Relaxed point defects in CdZnGe2P4 (I-4)

Each is one defect in a periodic cell, named by the atoms that it adds and removes. Nearby atoms may have rearranged, and its site needn't be the most stable one. Unless it was free, the lattice is the bulk crystal's, which may come from another functional.

Bi in place of one Ge atom (BiCd6Ge11P24Zn6, charge -1), loosely relaxed in r2SCAN:
48
Lattice="2.7972 -8.3916 -5.4084 2.7972 8.3916 -5.4084 8.3916 -2.7972 5.4084" pbc="T T T"
Cd 5.598 -0.008 -10.791
Zn 5.601 -2.804 -8.097
Ge 8.384 -0.032 -8.095
Zn 5.519 2.793 -8.024
P 4.293 -4.309 -6.788
P 6.969 -1.4 -6.837
P 4.258 1.232 -6.763
Ge 5.663 -0.094 -5.458
Cd 2.802 -2.802 -5.391
Ge 11.193 -0.006 -5.404
Ge 5.494 -5.674 -5.32
Cd 8.405 -2.807 -5.312
P 7.124 1.111 -4.202
P 4.084 4.467 -4.234
P 6.841 -4.294 -3.98
P 4.31 -1.318 -4
P 9.942 -1.341 -3.95
P 4.205 -6.939 -3.872
P 12.537 -4.271 -3.923
Zn 2.725 -0.003 -2.767
Zn 8.398 -5.589 -2.72
Ge 5.56 -2.812 -2.698
Ge 11.208 -2.828 -2.696
Zn 8.392 -0.092 -2.714
Bi 5.552 2.749 -2.718
Ge 11.138 2.776 -2.721
P 7.102 -7.12 -1.45
P 1.402 -1.453 -1.506
P 9.637 1.501 -1.473
P 9.759 -9.661 -1.399
P 4.074 -4.063 -1.385
P 9.714 -4.099 -1.399
P 7.036 -1.52 -1.402
P 3.874 1.25 -1.166
P 7.251 4.249 -1.237
Cd 5.63 -5.579 -0.084
Ge 2.725 -2.695 -0.065
Cd 11.129 0.012 -0.102
Ge 8.386 -2.791 -0.003
Ge 8.469 2.826 0.045
Cd 5.608 -0.047 0.098
P 9.678 -7.063 1.427
P 7.083 -4.126 1.384
P 9.672 -1.42 1.38
P 7.128 1.491 1.41
P 4.063 -1.516 1.452
Zn 5.654 -2.773 2.724
Ge 8.407 0.034 2.717

Bi in place of one Ge atom (BiCd6Ge11P24Zn6, atomic moments summing to 0.5 μB), relaxed in r2SCAN:
48
Lattice="2.7972 -8.3916 -5.4084 2.7972 8.3916 -5.4084 8.3916 -2.7972 5.4084" pbc="T T T"
Zn 5.585 -2.786 -8.11
Ge 8.389 -0.018 -8.113
Zn 5.549 2.807 -8.075
P 4.29 -4.303 -6.812
P 6.957 -1.368 -6.846
P 4.273 1.257 -6.809
Ge 5.622 -0.08 -5.471
Cd 2.802 -8.387 -5.405
Ge 5.519 -5.636 -5.351
Cd 2.805 -2.8 -5.411
Cd 8.386 -2.777 -5.319
P 7.07 1.156 -4.191
P 4.113 4.428 -4.216
P 6.858 -4.283 -3.991
P 12.528 -4.249 -3.953
P 4.306 -1.325 -4.008
P 9.944 -1.327 -3.978
P 4.239 -6.933 -3.924
Zn 2.731 -0.018 -2.77
Zn 8.399 -5.586 -2.722
Ge 5.576 -2.803 -2.71
Ge 11.2 -2.813 -2.704
Zn 8.406 -0.067 -2.725
Bi 5.584 2.787 -2.707
Ge 11.153 2.786 -2.739
P 7.091 -7.112 -1.451
P 1.411 -1.47 -1.487
P 9.667 1.507 -1.467
P 9.762 -9.653 -1.411
P 4.093 -4.068 -1.41
P 9.72 -4.096 -1.413
P 7.054 -1.509 -1.422
P 3.932 1.292 -1.225
P 7.246 4.267 -1.234
Cd 5.633 -5.568 -0.084
Ge 2.758 -2.715 -0.074
Cd 11.136 -0.019 -0.103
Ge 8.403 -8.385 -0.012
Ge 8.389 -2.793 -0.019
Ge 8.469 2.814 0.039
Cd 5.628 -0.048 0.073
P 9.685 -7.054 1.406
P 7.085 -4.117 1.381
P 4.071 -1.502 1.43
P 9.676 -1.438 1.377
P 7.122 1.491 1.403
Zn 5.661 -2.754 2.706
Ge 8.412 0.029 2.697

Bi in place of one Ge atom (BiCd16Ge31P64Zn16, charge +1), relaxed in r2SCAN:
128
Lattice="0 -11.1888 -10.8167 -11.1888 0 -10.8167 11.1888 0 -10.8167" pbc="T T T"
P -1.314 -9.918 -28.475
P 1.453 -10.009 -25.792
P -1.453 -6.794 -25.786
P -4.303 -9.865 -25.636
Ge -5.6 -8.4 -24.338
Bi 0.002 -8.401 -24.347
Ge 5.6 -8.398 -24.336
Ge 0 -2.802 -24.335
P 4.115 -9.685 -23.05
P -7.067 -9.689 -23.047
P -4.119 -7.11 -23.05
P -1.473 -4.089 -23.037
P -1.605 -9.826 -22.891
P 1.604 -6.967 -22.893
Ge -8.391 -8.396 -21.633
Ge -2.86 -8.389 -21.569
Ge 2.858 -8.408 -21.57
Ge 8.389 -8.4 -21.637
Cd -0.044 -5.561 -21.583
Ge -2.807 -2.804 -21.623
P -9.688 -9.732 -20.232
P -4.132 -9.739 -20.187
P 1.513 -9.723 -20.203
P 7.096 -9.735 -20.231
P -7.096 -7.065 -20.225
P -1.518 -7.073 -20.201
P 4.133 -7.06 -20.188
P -4.1 -4.142 -20.223
P 1.521 -4.138 -20.217
P -1.496 -1.477 -20.233
Zn -0.009 -2.824 -18.95
Zn -5.613 -8.389 -18.914
Zn -0.004 -8.399 -18.915
Zn 5.615 -8.41 -18.917
Ge -2.81 -5.595 -18.911
Ge 2.805 -5.604 -18.913
Zn 5.592 -2.802 -18.933
P -9.876 -6.88 -17.652
P 1.338 -1.342 -17.676
P -6.915 -9.929 -17.65
P -1.327 -9.909 -17.628
P 4.273 -9.9 -17.628
P -4.273 -6.896 -17.626
P 1.324 -6.889 -17.631
P 6.915 -6.87 -17.65
P -6.927 -4.307 -17.638
P -1.328 -4.308 -17.632
P 4.272 -4.306 -17.631
P -4.266 -1.3 -17.639
Cd -8.344 -8.354 -16.307
Cd 8.345 -8.445 -16.309
Ge -0.002 -0.074 -16.284
Cd -2.796 -8.4 -16.234
Cd 2.794 -8.4 -16.237
Ge -5.592 -5.591 -16.224
Ge -0.002 -5.599 -16.217
Ge 5.591 -5.6 -16.217
Cd -2.8 -2.802 -16.236
Cd 2.795 -2.814 -16.235
Ge -5.596 -0.016 -16.225
Ge 5.598 -0.01 -16.215
P -4.301 -9.863 -14.814
P 1.294 -9.861 -14.815
P -6.884 -6.934 -14.821
P -1.298 -6.933 -14.816
P 4.297 -6.937 -14.817
P -9.898 -4.278 -14.809
P -4.298 -4.266 -14.814
P 1.294 -4.267 -14.814
P 6.878 -4.249 -14.824
P 4.31 -1.361 -14.822
P -6.894 -1.338 -14.815
P -1.294 -1.331 -14.811
Ge -0.002 -8.398 -13.521
Zn -8.336 -5.561 -13.541
Zn -2.796 -5.597 -13.525
Zn 2.795 -5.603 -13.525
Zn 8.348 -5.549 -13.502
Ge -5.596 -2.801 -13.525
Ge -0.001 -2.807 -13.521
Ge 5.594 -2.806 -13.512
Zn 2.837 -0.065 -13.5
Zn -2.852 -0.046 -13.538
Zn 8.392 -0.005 -13.524
P -1.472 -9.689 -12.23
P -4.123 -7.104 -12.233
P 1.471 -7.108 -12.23
P -7.051 -4.083 -12.225
P -1.473 -4.089 -12.228
P 4.121 -4.098 -12.23
P -9.717 -1.515 -12.229
P -4.14 -1.525 -12.223
P 1.471 -1.52 -12.22
P 7.067 -1.515 -12.23
Cd -5.59 -5.603 -10.839
Cd -0.002 -5.602 -10.839
Cd 5.593 -5.602 -10.833
Ge -8.389 -2.803 -10.817
Ge -2.801 -2.805 -10.814
Ge 2.806 -2.809 -10.808
Cd -5.6 -0.004 -10.837
Cd 0.042 -0.048 -10.767
Cd 5.594 -0.01 -10.837
P -1.507 -7.063 -9.417
P -4.104 -4.134 -9.417
P 1.496 -4.135 -9.416
P -7.089 -1.473 -9.418
P -1.521 -1.472 -9.396
P 4.095 -1.466 -9.408
Zn -0.002 -8.395 -8.136
Ge -2.799 -5.591 -8.131
Ge 2.798 -5.593 -8.124
Zn 0.01 -2.785 -8.132
Zn 5.592 -2.802 -8.115
Ge -8.393 -0.016 -8.132
Ge -2.806 -0.007 -8.094
Ge 2.807 -0.011 -8.096
Ge 8.389 -0.018 -8.127
P -1.336 -4.269 -6.859
P -4.274 -1.303 -6.812
P 1.328 -1.3 -6.815
Ge 0.001 -5.538 -5.461
Cd -2.795 -2.796 -5.418
Cd 2.796 -2.807 -5.416
Ge 0.002 -0.01 -5.398
P -1.296 -1.342 -3.995
Zn 2.794 -0.004 -2.708
Cd -0.001 -0.007 -0.021
